Relaxed structures from a DFT study of Sb on Ga's site at the inversion domain boundary of the type IDB* on (10-10) in GaN (P63mc)

They can include metastable forms and reference structures, such as a clean host or a free molecule. Learned potentials proposed many of the starting structures, and made any amorphous part.

A guest at one site (Ga143N144Sb), relaxed in r2SCAN:
288
Lattice="9.551 0 0 0 10.3685 0 0 0 33.1744" pbc="T T T"
N 3.189 3.212 0.849
N 6.362 3.212 0.849
Ga 3.207 10.341 0.817
Ga 6.344 10.341 0.816
Ga 0 10.359 0.839
N 0 3.211 0.861
Ga 0 5.164 0.864
Ga 3.186 5.162 0.858
Ga 6.366 5.162 0.858
N 0 8.403 0.858
N 3.191 8.388 0.856
N 6.36 8.388 0.856
N 1.632 0.615 1.695
N 7.919 0.615 1.694
N 4.775 0.616 1.771
Ga 1.598 2.564 1.768
Ga 4.776 2.572 1.772
Ga 7.953 2.564 1.768
N 1.595 5.815 1.773
N 4.776 5.797 1.788
N 7.956 5.815 1.773
Ga 4.776 7.749 1.78
Ga 1.592 7.764 1.772
Ga 7.959 7.764 1.772
Ga 1.606 10.366 3.531
Ga 7.945 10.366 3.531
N 4.776 3.2 3.621
N 1.637 3.251 3.594
N 7.914 3.251 3.594
Ga 1.615 5.179 3.608
Ga 4.776 5.158 3.627
Ga 7.936 5.179 3.608
N 1.583 8.397 3.626
N 4.776 8.393 3.625
N 7.968 8.397 3.626
Ga 4.775 10.346 3.611
N 0 0.825 4.104
Ga 0 2.664 4.443
N 3.174 0.6 4.539
N 6.377 0.6 4.539
Ga 3.183 2.556 4.527
Ga 6.368 2.556 4.527
N 0 5.754 4.535
Ga 0 7.695 4.53
Ga 3.182 7.752 4.536
Ga 6.37 7.752 4.536
N 3.19 5.804 4.558
N 6.361 5.804 4.558
Sb 0.001 10.278 6.275
N 0 3.176 6.362
N 3.194 3.184 6.378
N 6.358 3.184 6.378
Ga 0 5.145 6.402
Ga 3.2 5.124 6.393
Ga 6.351 5.124 6.393
N 3.176 8.373 6.394
N 6.375 8.373 6.394
Ga 3.2 10.32 6.39
Ga 6.352 10.32 6.389
N 0 8.086 6.457
N 4.776 0.57 7.286
Ga 4.776 2.549 7.273
Ga 1.6 2.61 7.293
Ga 7.951 2.61 7.293
N 1.617 5.68 7.322
N 7.935 5.68 7.322
N 4.776 5.768 7.292
Ga 7.915 7.65 7.308
Ga 1.636 7.65 7.307
Ga 4.776 7.747 7.277
N 1.664 0.616 7.365
N 7.888 0.615 7.365
Ga 4.776 0.639 9.239
N 4.776 2.62 9.225
N 1.589 2.652 9.245
N 7.963 2.651 9.245
Ga 4.776 5.834 9.239
N 1.601 7.787 9.244
N 4.776 7.815 9.227
N 7.95 7.787 9.244
Ga 1.607 0.677 9.296
Ga 7.944 0.676 9.296
Ga 1.597 5.8 9.265
Ga 7.954 5.8 9.265
N 0 0.016 10.135
N 3.193 0.013 10.15
N 6.358 0.013 10.15
Ga 0 3.265 10.137
Ga 3.195 3.258 10.122
Ga 6.357 3.258 10.122
N 3.197 5.198 10.144
N 6.354 5.198 10.144
Ga 0 8.43 10.105
Ga 3.185 8.435 10.12
Ga 6.366 8.435 10.12
N 0 5.202 10.151
Ga 0 0.664 11.984
Ga 3.191 0.668 11.987
Ga 6.36 0.668 11.986
N 0 2.614 11.974
N 3.186 2.618 11.967
N 6.365 2.618 11.967
Ga 0 5.861 11.984
Ga 3.188 5.854 11.98
Ga 6.363 5.854 11.98
N 0 7.809 11.962
N 3.187 7.803 11.968
N 6.365 7.803 11.968
N 1.594 0.026 12.887
N 4.776 0.025 12.898
N 7.957 0.026 12.887
Ga 1.594 3.257 12.884
Ga 4.776 3.258 12.887
Ga 7.958 3.257 12.884
N 1.593 5.211 12.886
N 4.776 5.21 12.892
N 7.958 5.211 12.886
Ga 1.593 8.441 12.88
Ga 4.776 8.44 12.886
Ga 7.958 8.441 12.88
Ga 1.592 0.669 14.725
Ga 4.776 0.669 14.731
Ga 7.959 0.669 14.725
N 1.593 2.621 14.721
N 4.776 2.621 14.723
N 7.958 2.621 14.721
Ga 1.593 5.853 14.724
Ga 4.776 5.853 14.727
Ga 7.959 5.853 14.724
N 1.592 7.805 14.719
N 4.776 7.805 14.724
N 7.959 7.805 14.719
N 0 0.029 15.637
N 3.183 0.029 15.64
N 6.369 0.029 15.64
Ga 0 3.261 15.637
Ga 3.184 3.261 15.639
Ga 6.368 3.261 15.639
N 0 5.214 15.636
N 3.183 5.214 15.639
N 6.368 5.214 15.639
Ga 0 8.445 15.636
Ga 3.183 8.445 15.638
Ga 6.368 8.445 15.638
Ga 0 0.671 17.474
Ga 3.183 0.671 17.476
Ga 6.368 0.671 17.476
N 0 2.624 17.472
N 3.184 2.623 17.474
N 6.367 2.623 17.474
Ga 0 5.855 17.474
Ga 3.183 5.855 17.475
Ga 6.368 5.855 17.475
N 0 7.808 17.472
N 3.183 7.808 17.473
N 6.368 7.808 17.473
N 1.591 0.032 18.388
N 4.776 0.032 18.388
N 7.96 0.032 18.388
Ga 1.592 3.265 18.388
Ga 4.776 3.265 18.389
Ga 7.96 3.265 18.388
N 1.591 5.217 18.389
N 4.776 5.217 18.389
N 7.96 5.217 18.389
Ga 1.592 8.449 18.388
Ga 4.776 8.449 18.388
Ga 7.96 8.449 18.388
Ga 1.592 0.672 20.227
Ga 4.776 0.672 20.227
Ga 7.959 0.672 20.227
N 1.592 2.626 20.224
N 4.776 2.626 20.225
N 7.959 2.626 20.224
Ga 1.592 5.857 20.227
Ga 4.776 5.857 20.227
Ga 7.959 5.857 20.227
N 1.592 7.81 20.224
N 4.776 7.81 20.224
N 7.959 7.81 20.224
N 0 0.036 21.138
N 3.184 0.036 21.138
N 6.368 0.036 21.138
Ga 0 3.271 21.133
Ga 3.184 3.271 21.134
Ga 6.368 3.271 21.134
N 0 5.22 21.14
N 3.184 5.22 21.14
N 6.368 5.22 21.14
Ga 0 8.455 21.133
Ga 3.184 8.455 21.133
Ga 6.368 8.455 21.133
Ga 0 0.676 22.984
Ga 3.184 0.676 22.984
Ga 6.368 0.676 22.984
N 0 2.62 22.971
N 3.184 2.62 22.972
N 6.368 2.62 22.972
Ga 0 5.86 22.985
Ga 3.184 5.86 22.986
Ga 6.367 5.86 22.986
N 0 7.804 22.971
N 3.184 7.804 22.971
N 6.367 7.804 22.971
N 1.592 0.047 23.859
N 4.776 0.047 23.859
N 7.96 0.047 23.859
Ga 1.592 3.252 23.856
Ga 4.776 3.252 23.856
Ga 7.959 3.252 23.856
N 1.592 5.233 23.862
N 4.776 5.233 23.863
N 7.959 5.233 23.862
Ga 1.592 8.435 23.855
Ga 4.776 8.435 23.855
Ga 7.959 8.435 23.855
N 1.591 3.189 25.799
N 4.776 3.189 25.799
N 7.96 3.189 25.799
Ga 1.591 5.17 25.808
Ga 4.776 5.169 25.808
Ga 7.96 5.17 25.808
N 1.591 8.373 25.799
N 4.776 8.373 25.799
N 7.96 8.373 25.799
Ga 1.591 10.354 25.804
Ga 4.776 10.354 25.804
Ga 7.96 10.354 25.804
N 0 0.617 26.686
N 3.183 0.618 26.683
N 6.369 0.618 26.683
Ga 0 2.561 26.679
Ga 3.183 2.561 26.677
Ga 6.368 2.561 26.677
N 0 5.801 26.692
N 3.183 5.801 26.691
N 6.368 5.801 26.691
Ga 0 7.745 26.679
Ga 3.183 7.745 26.678
Ga 6.368 7.745 26.678
N 0 3.203 28.523
N 3.182 3.203 28.521
N 6.369 3.203 28.521
Ga 0 5.151 28.533
Ga 3.183 5.151 28.532
Ga 6.368 5.151 28.532
N 0 8.386 28.523
N 3.183 8.386 28.521
N 6.368 8.386 28.521
Ga 0 10.336 28.527
Ga 3.181 10.335 28.521
Ga 6.37 10.335 28.521
N 1.592 0.612 29.43
N 4.776 0.613 29.416
N 7.959 0.612 29.43
Ga 1.592 2.566 29.438
Ga 4.776 2.567 29.432
Ga 7.959 2.566 29.438
N 1.592 5.797 29.442
N 4.776 5.796 29.437
N 7.959 5.797 29.442
Ga 4.776 7.748 29.434
Ga 1.592 7.75 29.439
Ga 7.959 7.75 29.439
Ga 4.776 10.34 31.247
N 1.592 3.207 31.276
N 4.776 3.208 31.268
N 7.959 3.207 31.276
Ga 1.592 5.159 31.281
Ga 4.776 5.158 31.276
Ga 7.96 5.159 31.281
N 1.593 8.39 31.278
N 4.776 8.388 31.271
N 7.959 8.39 31.278
Ga 1.593 10.344 31.269
Ga 7.958 10.344 31.269
N 0 0.619 32.174
N 3.196 0.616 32.161
N 6.355 0.616 32.161
Ga 0 2.57 32.194
Ga 3.187 2.569 32.188
Ga 6.364 2.569 32.188
N 0 5.801 32.198
N 3.186 5.798 32.194
N 6.366 5.798 32.194
Ga 3.186 7.749 32.192
Ga 6.366 7.749 32.192
Ga 0 7.755 32.196

A guest at one site (Ga143N144Sb), relaxed in r2SCAN:
288
Lattice="9.551 0 0 0 10.3685 0 0 0 33.1744" pbc="T T T"
Ga 3.192 5.134 0.849
Ga 6.361 5.134 0.849
N 0.001 3.182 0.864
N 3.187 3.18 0.856
N 6.366 3.18 0.856
Ga 0.001 5.138 0.862
N 0.001 8.363 0.862
N 3.19 8.367 0.863
N 6.364 8.367 0.863
Ga 0.001 10.314 0.857
Ga 3.19 10.318 0.859
Ga 6.363 10.318 0.859
N 1.594 0.584 1.773
N 4.777 0.589 1.786
N 7.959 0.584 1.773
Ga 1.596 2.537 1.773
Ga 4.777 2.544 1.779
Ga 7.957 2.537 1.773
N 1.607 5.776 1.755
N 4.777 5.771 1.781
N 7.946 5.776 1.755
Ga 1.597 7.726 1.775
Ga 4.777 7.723 1.785
Ga 7.956 7.726 1.775
N 1.62 3.166 3.605
N 4.777 3.181 3.615
N 7.933 3.166 3.605
Ga 1.621 5.108 3.584
Ga 4.777 5.14 3.626
Ga 7.932 5.108 3.584
N 1.583 8.371 3.621
N 4.777 8.362 3.629
N 7.97 8.371 3.621
Ga 1.6 10.327 3.607
Ga 4.777 10.312 3.623
Ga 7.953 10.327 3.607
N 0.001 5.661 4.409
N 3.185 0.577 4.547
N 6.368 0.577 4.547
N 0.001 0.689 4.497
Ga 3.193 2.53 4.534
Ga 6.36 2.53 4.534
Ga 0.001 2.652 4.543
N 3.182 5.779 4.546
N 6.371 5.779 4.546
Ga 0.001 7.604 4.469
Ga 3.176 7.728 4.54
Ga 6.378 7.728 4.54
N 3.217 3.189 6.36
N 6.336 3.189 6.36
N 0.001 3.293 6.373
Ga 3.225 5.121 6.393
Ga 6.329 5.121 6.393
Ga 0.001 5.351 6.385
N 0.001 7.515 6.358
N 3.164 8.387 6.39
N 6.389 8.387 6.39
Sb 0.001 10.233 6.436
Ga 3.195 10.337 6.402
Ga 6.358 10.337 6.402
N 4.777 0.573 7.296
N 1.655 0.751 7.297
N 7.898 0.751 7.297
Ga 4.777 2.555 7.275
Ga 1.592 2.744 7.292
Ga 7.961 2.744 7.292
N 4.777 5.797 7.289
Ga 1.635 7.606 7.284
Ga 7.919 7.606 7.284
Ga 4.777 7.77 7.274
N 1.685 5.613 7.374
N 7.868 5.613 7.374
Ga 4.777 0.662 9.243
N 4.777 2.642 9.224
N 1.593 2.697 9.247
N 7.96 2.697 9.247
Ga 4.777 5.863 9.238
N 1.596 7.81 9.222
N 4.777 7.847 9.222
N 7.958 7.81 9.222
Ga 1.606 0.733 9.256
Ga 7.947 0.733 9.256
Ga 1.61 5.812 9.279
Ga 7.944 5.812 9.279
N 3.179 0.044 10.125
N 6.375 0.044 10.125
N 0.001 0.054 10.097
Ga 0.001 3.301 10.142
Ga 3.201 3.29 10.126
Ga 6.353 3.29 10.126
Ga 0.001 8.46 10.082
Ga 3.177 8.461 10.103
Ga 6.376 8.461 10.103
N 0.001 5.232 10.162
N 3.211 5.227 10.163
N 6.342 5.227 10.163
N 0.001 7.841 11.948
Ga 0.001 0.689 11.961
Ga 3.186 0.693 11.971
Ga 6.367 0.693 11.971
N 0.001 2.638 11.973
N 3.188 2.641 11.968
N 6.366 2.641 11.968
Ga 0.001 5.891 11.985
Ga 3.193 5.883 11.988
Ga 6.361 5.883 11.988
N 3.186 7.833 11.957
N 6.368 7.833 11.957
N 4.777 0.05 12.879
N 1.592 0.051 12.875
N 7.962 0.051 12.875
Ga 1.595 3.282 12.882
Ga 4.777 3.281 12.888
Ga 7.959 3.282 12.882
N 1.594 5.237 12.888
N 4.777 5.234 12.903
N 7.959 5.237 12.888
Ga 1.592 8.466 12.871
Ga 4.777 8.465 12.875
Ga 7.961 8.466 12.871
Ga 1.592 0.689 14.715
Ga 4.777 0.688 14.719
Ga 7.961 0.689 14.715
N 1.594 2.641 14.719
N 4.777 2.64 14.723
N 7.96 2.641 14.719
Ga 1.594 5.873 14.725
Ga 4.777 5.874 14.732
Ga 7.96 5.873 14.725
N 1.593 7.826 14.713
N 4.777 7.827 14.716
N 7.961 7.826 14.713
N 0.001 0.048 15.631
N 3.183 0.048 15.632
N 6.37 0.048 15.632
Ga 0.001 3.279 15.635
Ga 3.184 3.279 15.638
Ga 6.369 3.279 15.638
N 0.001 5.232 15.638
N 3.183 5.232 15.642
N 6.37 5.232 15.642
Ga 0.001 8.464 15.631
Ga 3.184 8.464 15.632
Ga 6.369 8.464 15.632
Ga 0.001 0.685 17.47
Ga 3.184 0.684 17.471
Ga 6.369 0.684 17.471
N 0.001 2.637 17.471
N 3.185 2.637 17.473
N 6.369 2.637 17.473
Ga 0.001 5.869 17.474
Ga 3.184 5.869 17.477
Ga 6.369 5.869 17.477
N 0.001 7.822 17.469
N 3.184 7.822 17.469
N 6.369 7.822 17.47
N 1.593 0.045 18.386
N 4.777 0.045 18.386
N 7.961 0.045 18.386
Ga 1.593 3.276 18.388
Ga 4.777 3.276 18.388
Ga 7.961 3.276 18.388
N 1.592 5.229 18.39
N 4.777 5.229 18.39
N 7.961 5.229 18.39
Ga 1.593 8.461 18.386
Ga 4.777 8.461 18.385
Ga 7.961 8.461 18.386
Ga 1.593 0.68 20.226
Ga 4.777 0.68 20.226
Ga 7.96 0.68 20.226
N 1.593 2.633 20.224
N 4.777 2.633 20.225
N 7.961 2.633 20.224
Ga 1.593 5.864 20.229
Ga 4.777 5.864 20.229
Ga 7.961 5.864 20.229
N 1.593 7.818 20.223
N 4.777 7.818 20.223
N 7.96 7.818 20.223
N 0.001 0.041 21.14
N 3.185 0.041 21.14
N 6.369 0.041 21.14
Ga 0.001 3.276 21.134
Ga 3.185 3.276 21.134
Ga 6.369 3.276 21.134
N 0.001 5.226 21.142
N 3.185 5.226 21.142
N 6.369 5.226 21.142
Ga 0.001 8.461 21.133
Ga 3.185 8.461 21.133
Ga 6.369 8.461 21.133
Ga 0.001 0.677 22.987
Ga 3.185 0.677 22.987
Ga 6.369 0.677 22.987
N 0.001 2.621 22.972
N 3.185 2.621 22.972
N 6.369 2.621 22.972
Ga 0.001 5.862 22.988
Ga 3.185 5.861 22.988
Ga 6.369 5.861 22.988
N 0.001 7.806 22.972
N 3.185 7.806 22.972
N 6.369 7.806 22.972
N 1.593 0.048 23.866
N 4.777 0.048 23.866
N 7.96 0.048 23.866
Ga 1.593 3.25 23.857
Ga 4.777 3.251 23.857
Ga 7.96 3.25 23.857
N 1.593 5.232 23.866
N 4.777 5.232 23.866
N 7.96 5.232 23.866
Ga 1.593 8.435 23.857
Ga 4.777 8.435 23.857
Ga 7.96 8.435 23.857
N 1.593 3.181 25.802
N 4.777 3.181 25.802
N 7.961 3.181 25.802
Ga 1.593 5.162 25.811
Ga 4.777 5.163 25.811
Ga 7.961 5.162 25.811
N 1.593 8.366 25.802
N 4.777 8.366 25.802
N 7.961 8.366 25.802
Ga 1.593 10.347 25.811
Ga 4.777 10.347 25.811
Ga 7.961 10.347 25.811
N 0.001 0.607 26.697
N 3.185 0.607 26.696
N 6.369 0.607 26.696
Ga 0.001 2.552 26.681
Ga 3.185 2.552 26.68
Ga 6.369 2.552 26.68
N 0.001 5.792 26.696
N 3.184 5.792 26.694
N 6.369 5.792 26.695
Ga 0.001 7.736 26.682
Ga 3.185 7.736 26.681
Ga 6.369 7.736 26.681
N 0.001 3.187 28.527
N 3.184 3.187 28.527
N 6.369 3.187 28.527
Ga 0.001 5.137 28.535
Ga 3.184 5.137 28.533
Ga 6.369 5.137 28.533
N 0.001 8.372 28.529
N 3.184 8.372 28.527
N 6.369 8.372 28.527
Ga 0.001 10.321 28.536
Ga 3.184 10.321 28.535
Ga 6.369 10.321 28.535
N 1.593 0.595 29.446
N 4.777 0.595 29.443
N 7.96 0.595 29.446
Ga 1.593 2.549 29.442
Ga 4.777 2.549 29.439
Ga 7.961 2.549 29.442
N 1.593 5.78 29.444
N 4.777 5.78 29.438
N 7.96 5.78 29.444
Ga 1.593 7.733 29.443
Ga 4.777 7.734 29.441
Ga 7.96 7.733 29.443
N 1.593 3.184 31.281
N 4.777 3.184 31.277
N 7.96 3.184 31.281
Ga 1.593 5.137 31.281
Ga 4.777 5.137 31.273
Ga 7.96 5.137 31.281
N 1.593 8.369 31.283
N 4.777 8.37 31.28
N 7.96 8.369 31.283
Ga 1.593 10.321 31.283
Ga 4.777 10.321 31.28
Ga 7.96 10.321 31.283
N 0.001 0.592 32.199
N 3.186 0.591 32.198
N 6.367 0.591 32.198
Ga 0.001 2.546 32.199
Ga 3.186 2.544 32.195
Ga 6.367 2.544 32.195
N 0.001 5.774 32.196
N 3.189 5.776 32.189
N 6.364 5.776 32.189
Ga 0.001 7.726 32.198
Ga 3.187 7.729 32.198
Ga 6.367 7.729 32.198

A guest at one site (Ga143N144Sb), relaxed in r2SCAN:
288
Lattice="9.551 0 0 0 10.3685 0 0 0 33.1744" pbc="T T T"
N 3.196 8.384 0.837
N 6.354 8.384 0.837
N 0 3.187 0.864
N 3.193 3.194 0.852
N 6.358 3.194 0.852
Ga 0 5.142 0.853
Ga 3.19 5.148 0.858
Ga 6.361 5.148 0.858
N 0 8.386 0.858
Ga 0 10.338 0.877
Ga 3.184 10.333 0.861
Ga 6.366 10.333 0.861
Ga 1.608 7.721 1.74
Ga 7.942 7.721 1.74
N 1.595 0.612 1.8
N 4.775 0.601 1.785
N 7.955 0.612 1.8
Ga 4.775 2.55 1.775
Ga 1.607 2.567 1.762
Ga 7.943 2.567 1.762
N 1.592 5.781 1.75
N 4.775 5.79 1.788
N 7.959 5.781 1.75
Ga 4.775 7.75 1.784
N 4.775 3.191 3.615
N 1.651 3.323 3.587
N 7.899 3.323 3.587
Ga 4.775 5.145 3.627
Ga 1.589 5.284 3.63
Ga 7.961 5.284 3.63
N 1.692 8.275 3.561
N 7.858 8.275 3.561
N 4.775 8.392 3.626
Ga 1.634 10.221 3.604
Ga 7.916 10.221 3.604
Ga 4.775 10.34 3.63
N 3.171 0.613 4.541
N 6.379 0.613 4.541
Sb 0 2.473 4.547
Ga 3.199 2.563 4.538
Ga 6.351 2.563 4.538
Ga 0 7.977 4.546
N 3.208 5.78 4.57
N 6.342 5.78 4.57
N 0 5.884 4.556
Ga 3.216 7.718 4.551
Ga 6.334 7.718 4.551
N -0.001 10.149 4.556
N 3.184 3.197 6.384
N 6.366 3.197 6.384
Ga 3.192 5.145 6.409
Ga 6.358 5.145 6.409
Ga 0 5.281 6.405
N 3.183 8.396 6.392
N 6.367 8.396 6.392
Ga 3.173 10.341 6.395
Ga 6.377 10.341 6.395
N -0.001 3.333 6.471
N 0 8.287 6.525
Ga -0.001 10.223 6.457
N 1.579 0.612 7.278
N 4.775 0.591 7.278
N 7.971 0.612 7.278
Ga 1.6 2.596 7.306
Ga 4.775 2.566 7.277
Ga 7.95 2.596 7.306
N 1.622 5.766 7.313
N 4.775 5.779 7.297
N 7.929 5.766 7.313
Ga 1.622 7.735 7.32
Ga 7.928 7.735 7.32
Ga 4.775 7.766 7.285
Ga 4.775 0.65 9.229
Ga 1.592 0.653 9.232
Ga 7.958 0.653 9.232
N 1.595 2.636 9.24
N 4.775 2.633 9.223
N 7.955 2.636 9.24
Ga 4.775 5.842 9.24
N 4.775 7.822 9.234
Ga 1.597 5.83 9.255
Ga 7.953 5.83 9.255
N 1.603 7.809 9.264
N 7.947 7.809 9.264
N 0 0.022 10.118
N 3.184 0.025 10.121
N 6.366 0.025 10.121
Ga 0 3.264 10.118
Ga 3.19 3.263 10.117
Ga 6.36 3.263 10.117
N 0 5.204 10.133
N 3.19 5.204 10.136
N 6.36 5.204 10.136
Ga 0 8.442 10.114
Ga 3.188 8.447 10.126
Ga 6.362 8.447 10.126
Ga 0 0.673 11.962
Ga 3.184 0.675 11.964
Ga 6.366 0.675 11.964
N 0 2.623 11.96
N 3.185 2.624 11.961
N 6.365 2.624 11.961
Ga 0 5.861 11.971
Ga 3.186 5.86 11.973
Ga 6.364 5.86 11.973
N 0 7.81 11.965
N 3.188 7.809 11.971
N 6.363 7.809 11.971
N 1.592 0.032 12.874
N 4.775 0.033 12.876
N 7.958 0.032 12.874
Ga 1.592 3.262 12.875
Ga 4.775 3.262 12.879
Ga 7.958 3.262 12.875
N 1.592 5.216 12.879
N 4.775 5.215 12.884
N 7.958 5.216 12.879
Ga 1.592 8.446 12.878
Ga 4.775 8.447 12.885
Ga 7.958 8.446 12.878
Ga 1.591 0.672 14.713
Ga 4.775 0.673 14.715
Ga 7.959 0.672 14.713
N 1.592 2.625 14.714
N 4.775 2.625 14.716
N 7.959 2.625 14.714
Ga 1.591 5.857 14.717
Ga 4.775 5.857 14.72
Ga 7.959 5.857 14.717
N 1.591 7.809 14.717
N 4.775 7.809 14.722
N 7.959 7.809 14.717
N 0 0.033 15.629
N 3.183 0.033 15.63
N 6.367 0.033 15.63
Ga 0 3.264 15.63
Ga 3.183 3.264 15.631
Ga 6.367 3.264 15.631
N 0 5.217 15.632
N 3.183 5.217 15.633
N 6.368 5.217 15.633
Ga 0 8.448 15.631
Ga 3.182 8.449 15.633
Ga 6.368 8.449 15.633
Ga 0 0.673 17.467
Ga 3.183 0.673 17.467
Ga 6.367 0.673 17.467
N 0 2.625 17.467
N 3.183 2.625 17.468
N 6.367 2.625 17.468
Ga 0 5.857 17.468
Ga 3.183 5.857 17.469
Ga 6.367 5.857 17.469
N 0 7.81 17.469
N 3.183 7.81 17.47
N 6.367 7.81 17.47
N 1.591 0.034 18.384
N 4.775 0.034 18.383
N 7.959 0.034 18.384
Ga 1.591 3.266 18.383
Ga 4.775 3.266 18.383
Ga 7.959 3.266 18.383
N 1.591 5.218 18.385
N 4.775 5.218 18.385
N 7.959 5.218 18.385
Ga 4.775 8.45 18.384
Ga 1.591 8.45 18.384
Ga 7.959 8.45 18.384
Ga 1.591 0.672 20.222
Ga 4.775 0.672 20.222
Ga 7.959 0.672 20.222
N 1.591 2.626 20.221
N 4.775 2.626 20.221
N 7.959 2.626 20.221
Ga 1.591 5.856 20.223
Ga 4.775 5.856 20.223
Ga 7.959 5.856 20.223
N 1.591 7.81 20.221
N 4.775 7.81 20.221
N 7.959 7.81 20.221
N 0 0.035 21.137
N 3.183 0.035 21.137
N 6.367 0.035 21.137
Ga 0 3.27 21.13
Ga 3.183 3.27 21.13
Ga 6.367 3.27 21.13
N 0 5.219 21.138
N 3.183 5.22 21.138
N 6.367 5.22 21.138
Ga 0 8.455 21.13
Ga 3.183 8.455 21.13
Ga 6.367 8.455 21.13
Ga 0 0.674 22.983
Ga 3.183 0.674 22.983
Ga 6.367 0.674 22.983
N 0 2.618 22.969
N 3.183 2.618 22.969
N 6.367 2.618 22.969
Ga 0 5.858 22.983
Ga 3.183 5.858 22.983
Ga 6.367 5.858 22.983
N 0 7.802 22.969
N 3.183 7.802 22.969
N 6.367 7.802 22.969
N 1.591 0.046 23.862
N 4.775 0.046 23.863
N 7.959 0.046 23.862
Ga 1.591 3.249 23.854
Ga 4.775 3.249 23.854
Ga 7.959 3.249 23.854
N 1.591 5.23 23.862
N 4.775 5.23 23.862
N 7.959 5.23 23.862
Ga 1.591 8.433 23.854
Ga 4.775 8.433 23.854
Ga 7.959 8.433 23.854
N 1.591 3.183 25.799
N 4.775 3.183 25.799
N 7.959 3.183 25.799
Ga 1.591 5.164 25.807
Ga 4.775 5.164 25.807
Ga 7.959 5.164 25.807
N 1.591 8.367 25.798
N 4.775 8.367 25.798
N 7.959 8.367 25.798
Ga 1.591 10.348 25.808
Ga 4.775 10.348 25.808
Ga 7.959 10.348 25.808
N 0 0.61 26.694
N 3.183 0.61 26.693
N 6.367 0.61 26.693
Ga 0 2.554 26.679
Ga 3.183 2.554 26.678
Ga 6.367 2.554 26.678
N 0 5.794 26.692
N 3.183 5.795 26.691
N 6.367 5.795 26.691
Ga 0 7.739 26.677
Ga 3.182 7.739 26.676
Ga 6.368 7.739 26.676
N 0 3.193 28.525
N 3.182 3.193 28.524
N 6.368 3.193 28.524
Ga 0 5.143 28.532
Ga 3.183 5.142 28.53
Ga 6.368 5.142 28.53
N 0 8.377 28.523
N 3.181 8.378 28.52
N 6.369 8.378 28.52
Ga 0 10.327 28.534
Ga 3.182 10.327 28.533
Ga 6.368 10.327 28.533
N 1.591 0.602 29.445
N 4.775 0.603 29.441
N 7.959 0.602 29.445
Ga 1.591 2.556 29.44
Ga 4.775 2.556 29.435
Ga 7.959 2.556 29.44
N 1.592 5.786 29.441
N 4.775 5.786 29.437
N 7.958 5.786 29.441
Ga 1.591 7.741 29.438
Ga 4.775 7.74 29.43
Ga 7.959 7.741 29.438
N 1.591 3.195 31.28
N 4.775 3.195 31.273
N 7.96 3.195 31.28
Ga 1.592 5.149 31.279
Ga 4.775 5.147 31.274
Ga 7.958 5.149 31.279
N 1.592 8.378 31.276
N 4.775 8.38 31.262
N 7.959 8.378 31.276
Ga 1.59 10.33 31.284
Ga 4.775 10.331 31.279
Ga 7.96 10.33 31.284
N 0 0.601 32.206
N 3.183 0.604 32.198
N 6.367 0.604 32.198
Ga 0 2.552 32.195
Ga 3.186 2.555 32.189
Ga 6.364 2.555 32.189
N 0 5.787 32.192
N 3.187 5.786 32.193
N 6.363 5.786 32.193
Ga 0 7.743 32.195
Ga 3.19 7.741 32.184
Ga 6.36 7.741 32.184
